Relaxed structures from a DFT study of a free-standing (110) film of 8 cation layers cut from zinc blende (F-43m) GaN; indexed on a 4.5 × 4.5 × 4.5 Å cell, bare

They can include metastable forms, forms that only their symmetry keeps from distorting, and reference structures, such as a clean host or a free molecule. Many lattices were held, and may come from another functional. Learned potentials proposed many of the starting structures, and made any amorphous part.

A film (8 Ga and 8 N atoms), relaxed in r2SCAN+rVV10:
16
Lattice="3.1827 0 0 0 4.501 0 0 0 25.2" pbc="T T F"
N 1.595 3.342 7.006
Ga 0.004 4.247 7.236
N 0.003 1.099 8.615
Ga 1.595 2.202 8.576
N 1.594 3.333 10.209
Ga 0.003 4.46 10.23
N 0.003 1.091 11.807
Ga 1.594 2.216 11.798
N 1.594 3.341 13.393
Ga 0.003 4.467 13.402
N 0.003 1.083 14.991
Ga 1.594 2.209 14.97
N 1.594 3.35 16.585
Ga 0.003 4.453 16.623
Ga 1.595 1.996 17.963
N 0.003 1.092 18.194
